Relaxed structures from a DFT study of CHCCHCC adsorbed on Al/Rh-terminated RhAl(110)

They can include metastable forms and reference structures, such as a clean host or a free molecule. Learned potentials proposed many of the starting structures, and made any amorphous part.

A slab (Al32C5H2Rh32), relaxed in rev-vdW-DF2 with the first 32 atoms held:
71
Lattice="10.3569 0 0 -3.4523 9.7646 0 0 0 22.5" pbc="T T F"
Rh 0.863 1.221 6
Al 3.452 1.221 6
Rh 6.042 1.221 6
Al 8.631 1.221 6
Al 0 3.662 6
Rh 2.589 3.662 6
Al 5.178 3.662 6
Rh 7.768 3.662 6
Rh -0.863 6.103 6
Al 1.726 6.103 6
Rh 4.315 6.103 6
Al 6.905 6.103 6
Al -1.726 8.544 6
Rh 0.863 8.544 6
Al 3.452 8.544 6
Rh 6.042 8.544 6
Al 0 0 8.114
Rh 2.589 0 8.114
Al 5.178 0 8.114
Rh 7.768 0 8.114
Rh -0.863 2.441 8.114
Al 1.726 2.441 8.114
Rh 4.315 2.441 8.114
Al 6.905 2.441 8.114
Al -1.726 4.882 8.114
Rh 0.863 4.882 8.114
Al 3.452 4.882 8.114
Rh 6.042 4.882 8.114
Rh -2.589 7.324 8.114
Al 0 7.324 8.114
Rh 2.589 7.324 8.114
Al 5.179 7.324 8.114
Rh 0.862 1.221 10.186
Al 3.442 1.217 10.246
Rh 6.049 1.224 10.213
Al -0.008 3.653 10.234
Rh 2.597 3.651 10.189
Al 5.171 3.661 10.236
Rh 7.747 3.676 10.21
Rh -0.864 6.099 10.174
Al 1.711 6.111 10.24
Rh 4.327 6.108 10.233
Al 6.927 6.098 10.242
Rh 0.858 8.545 10.193
Al 3.443 8.548 10.245
Al -1.722 8.552 10.235
Rh 6.033 8.553 10.198
Al 8.632 1.216 10.259
Rh 0.819 4.872 12.235
Rh -2.543 7.336 12.235
Rh 2.572 0.032 12.263
Rh -0.859 2.429 12.254
Rh 6.017 4.802 12.35
Al 5.339 7.288 12.332
Rh 2.49 7.422 12.297
Al 10.341 0.005 12.427
Al 5.09 0.104 12.44
Al 6.968 2.391 12.422
Rh 4.336 2.543 12.353
Al 8.617 4.876 12.441
Al 3.308 4.95 12.36
Al -0.012 7.333 12.438
Rh 4.197 9.705 12.365
Al 1.733 2.459 12.466
C 4.06 8.247 13.773
C 5.29 3.464 14.015
C 4.871 4.786 14.073
C 3.951 7.026 14.165
C 4.068 5.711 14.711
H 5.862 3.007 14.833
H 3.454 5.434 15.575

A slab (Al32C5H2Rh32), relaxed in rev-vdW-DF2 with the first 32 atoms held:
71
Lattice="10.3569 0 0 -3.4523 9.7646 0 0 0 22.5" pbc="T T F"
Rh 0.863 1.221 6
Al 3.452 1.221 6
Rh 6.042 1.221 6
Al 8.631 1.221 6
Al 0 3.662 6
Rh 2.589 3.662 6
Al 5.178 3.662 6
Rh 7.768 3.662 6
Rh -0.863 6.103 6
Al 1.726 6.103 6
Rh 4.315 6.103 6
Al 6.905 6.103 6
Al -1.726 8.544 6
Rh 0.863 8.544 6
Al 3.452 8.544 6
Rh 6.042 8.544 6
Al 0 0 8.114
Rh 2.589 0 8.114
Al 5.178 0 8.114
Rh 7.768 0 8.114
Rh -0.863 2.441 8.114
Al 1.726 2.441 8.114
Rh 4.315 2.441 8.114
Al 6.905 2.441 8.114
Al -1.726 4.882 8.114
Rh 0.863 4.882 8.114
Al 3.452 4.882 8.114
Rh 6.042 4.882 8.114
Rh -2.589 7.324 8.114
Al 0 7.324 8.114
Rh 2.589 7.324 8.114
Al 5.179 7.324 8.114
Rh 0.858 1.216 10.175
Al 3.439 1.23 10.241
Rh 6.06 1.209 10.218
Rh 7.768 3.646 10.189
Al 0.01 3.655 10.248
Rh 2.592 3.668 10.175
Al 5.185 3.661 10.234
Rh -0.848 6.108 10.189
Rh 4.305 6.109 10.224
Al 6.93 6.085 10.234
Al -1.724 8.538 10.234
Rh 0.88 8.53 10.218
Al 3.442 8.551 10.222
Rh 6.032 8.552 10.224
Al 8.634 1.219 10.255
Al 1.729 6.099 10.254
Rh 4.325 2.491 12.237
Rh -0.907 9.739 12.237
Rh -0.842 2.401 12.261
Rh 0.908 4.875 12.261
Rh 6.176 4.875 12.316
Rh -2.538 7.199 12.317
Al 5.212 7.3 12.307
Al 5.044 0.095 12.37
Al 1.741 2.43 12.416
Al -1.618 4.806 12.427
Al 3.491 4.893 12.42
Rh 2.645 7.4 12.359
Rh 4.261 9.685 12.36
Al 6.907 9.724 12.42
Al 6.92 2.432 12.459
Al 0.014 7.311 12.459
C 6.482 6.401 13.742
C 2.791 9.011 13.868
C 3.911 8.217 13.978
C 5.729 6.931 14.643
H 2.238 9.402 14.737
C 4.676 7.675 15.063
H 4.405 7.864 16.104

A slab (Al32C5H2Rh32), relaxed in rev-vdW-DF2 with the first 32 atoms held:
71
Lattice="10.3569 0 0 -3.4523 9.7646 0 0 0 22.5" pbc="T T F"
Rh 0.863 1.221 6
Al 3.452 1.221 6
Rh 6.042 1.221 6
Al 8.631 1.221 6
Al 0 3.662 6
Rh 2.589 3.662 6
Al 5.178 3.662 6
Rh 7.768 3.662 6
Rh -0.863 6.103 6
Al 1.726 6.103 6
Rh 4.315 6.103 6
Al 6.905 6.103 6
Al -1.726 8.544 6
Rh 0.863 8.544 6
Al 3.452 8.544 6
Rh 6.042 8.544 6
Al 0 0 8.114
Rh 2.589 0 8.114
Al 5.178 0 8.114
Rh 7.768 0 8.114
Rh -0.863 2.441 8.114
Al 1.726 2.441 8.114
Rh 4.315 2.441 8.114
Al 6.905 2.441 8.114
Al -1.726 4.882 8.114
Rh 0.863 4.882 8.114
Al 3.452 4.882 8.114
Rh 6.042 4.882 8.114
Rh -2.589 7.324 8.114
Al 0 7.324 8.114
Rh 2.589 7.324 8.114
Al 5.179 7.324 8.114
Rh 0.869 1.217 10.175
Al 3.446 1.225 10.243
Rh 6.039 1.22 10.218
Al 8.655 1.22 10.241
Al 0.004 3.671 10.228
Rh 2.58 3.66 10.185
Al 5.166 3.663 10.241
Rh 7.759 3.665 10.191
Rh -0.871 6.107 10.183
Rh 4.315 6.103 10.211
Al -1.73 8.543 10.238
Rh 0.883 8.538 10.204
Rh 6.034 8.555 10.207
Al 1.723 6.101 10.255
Al 6.898 6.097 10.264
Al 3.463 8.546 10.254
Rh 2.572 0.005 12.235
Rh -0.798 2.466 12.229
Al 7.069 2.372 12.329
Rh 4.269 2.55 12.301
Rh 0.836 4.905 12.253
Rh -2.582 7.306 12.258
Rh 4.354 9.708 12.312
Al 5.088 0.035 12.41
Rh 5.949 4.795 12.351
Al 8.601 4.872 12.444
Al 0.008 7.332 12.4
Rh 2.694 7.374 12.353
Al 0.006 0.014 12.451
Al 1.744 2.454 12.472
Al 3.365 4.94 12.453
Al 5.242 7.262 12.46
C 5.76 3.241 13.725
C 2.502 8.547 14.08
C 3.165 9.753 14.071
C 6.191 2.299 14.507
C 6.419 1.065 15.027
H 1.928 8.198 14.952
H 6.166 0.83 16.067

A slab (Al32C5H2Rh32), relaxed in rev-vdW-DF2 with the first 32 atoms held:
71
Lattice="10.3569 0 0 -3.4523 9.7646 0 0 0 22.5" pbc="T T F"
Rh 0.863 1.221 6
Al 3.452 1.221 6
Rh 6.042 1.221 6
Al 8.631 1.221 6
Al 0 3.662 6
Rh 2.589 3.662 6
Al 5.178 3.662 6
Rh 7.768 3.662 6
Rh -0.863 6.103 6
Al 1.726 6.103 6
Rh 4.315 6.103 6
Al 6.905 6.103 6
Al -1.726 8.544 6
Rh 0.863 8.544 6
Al 3.452 8.544 6
Rh 6.042 8.544 6
Al 0 0 8.114
Rh 2.589 0 8.114
Al 5.178 0 8.114
Rh 7.768 0 8.114
Rh -0.863 2.441 8.114
Al 1.726 2.441 8.114
Rh 4.315 2.441 8.114
Al 6.905 2.441 8.114
Al -1.726 4.882 8.114
Rh 0.863 4.882 8.114
Al 3.452 4.882 8.114
Rh 6.042 4.882 8.114
Rh -2.589 7.324 8.114
Al 0 7.324 8.114
Rh 2.589 7.324 8.114
Al 5.179 7.324 8.114
Rh 0.832 1.212 10.187
Al 3.47 1.201 10.212
Rh 6.026 1.235 10.219
Al 8.603 1.213 10.243
Al -0.014 3.666 10.234
Rh 2.583 3.688 10.184
Al 5.194 3.676 10.227
Rh 7.776 3.66 10.194
Rh -0.828 6.085 10.234
Rh 4.312 6.112 10.178
Al 6.905 6.114 10.248
Al -1.721 8.528 10.235
Rh 0.867 8.545 10.209
Rh 6.039 8.547 10.184
Al 1.727 6.116 10.263
Al 3.446 8.556 10.263
Al 1.716 2.385 12.201
Rh 6.029 4.89 12.245
Rh 2.614 0.041 12.275
Rh 7.778 0.013 12.269
Rh 4.257 2.43 12.273
Rh -0.861 2.528 12.347
Rh 2.595 7.319 12.27
Rh -2.577 7.355 12.255
Al -0.005 0.021 12.436
Al 6.904 2.441 12.432
Rh 0.828 4.774 12.397
Al 3.455 4.898 12.381
Al 8.556 4.944 12.431
Al 0.019 7.329 12.446
Al 5.19 7.337 12.424
Al 1.832 9.687 12.8
C 3.934 0.928 13.861
C 3.095 1.966 14.018
C 1.075 3.419 14.025
C -0.267 3.761 14.021
C 1.945 2.51 14.653
H -0.831 4.151 14.877
H 1.536 1.935 15.494

A slab (Al32C5H2Rh32), relaxed in rev-vdW-DF2 with the first 32 atoms held:
71
Lattice="10.3569 0 0 -3.4523 9.7646 0 0 0 22.5" pbc="T T F"
Rh 0.863 1.221 6
Al 3.452 1.221 6
Rh 6.042 1.221 6
Al 8.631 1.221 6
Al 0 3.662 6
Rh 2.589 3.662 6
Al 5.178 3.662 6
Rh 7.768 3.662 6
Rh -0.863 6.103 6
Al 1.726 6.103 6
Rh 4.315 6.103 6
Al 6.905 6.103 6
Al -1.726 8.544 6
Rh 0.863 8.544 6
Al 3.452 8.544 6
Rh 6.042 8.544 6
Al 0 0 8.114
Rh 2.589 0 8.114
Al 5.178 0 8.114
Rh 7.768 0 8.114
Rh -0.863 2.441 8.114
Al 1.726 2.441 8.114
Rh 4.315 2.441 8.114
Al 6.905 2.441 8.114
Al -1.726 4.882 8.114
Rh 0.863 4.882 8.114
Al 3.452 4.882 8.114
Rh 6.042 4.882 8.114
Rh -2.589 7.324 8.114
Al 0 7.324 8.114
Rh 2.589 7.324 8.114
Al 5.179 7.324 8.114
Rh 0.86 1.22 10.182
Al 3.45 1.224 10.237
Rh 6.058 1.196 10.233
Al 8.64 1.209 10.244
Al -0.001 3.648 10.245
Rh 2.583 3.672 10.172
Al 5.189 3.655 10.228
Rh 7.765 3.655 10.191
Rh -0.847 6.092 10.184
Al 1.72 6.104 10.235
Rh 4.317 6.098 10.236
Al 6.928 6.085 10.239
Al -1.713 8.543 10.223
Rh 0.883 8.548 10.2
Rh 6.036 8.549 10.206
Al 3.448 8.545 10.263
Rh 2.564 0.002 12.236
Rh 4.285 2.496 12.212
Rh 0.891 4.866 12.246
Rh -2.522 7.312 12.225
Rh 9.486 2.399 12.253
Rh 6.18 4.761 12.316
Al 5.329 7.247 12.344
Rh 2.521 7.376 12.334
Al 6.928 2.335 12.398
Al 1.714 2.429 12.431
Al -1.655 4.856 12.431
Al 3.462 4.888 12.403
Al 0.01 7.353 12.436
Rh 4.396 9.594 12.393
Al -3.417 9.748 12.467
Al 5.04 0.117 12.579
C 5.125 5.579 13.817
C 3.344 8.627 13.953
C 6.391 0.175 14.085
C 4.235 6.368 14.256
C 3.256 7.349 14.549
H 6.597 0.764 14.985
H 2.535 7.176 15.354
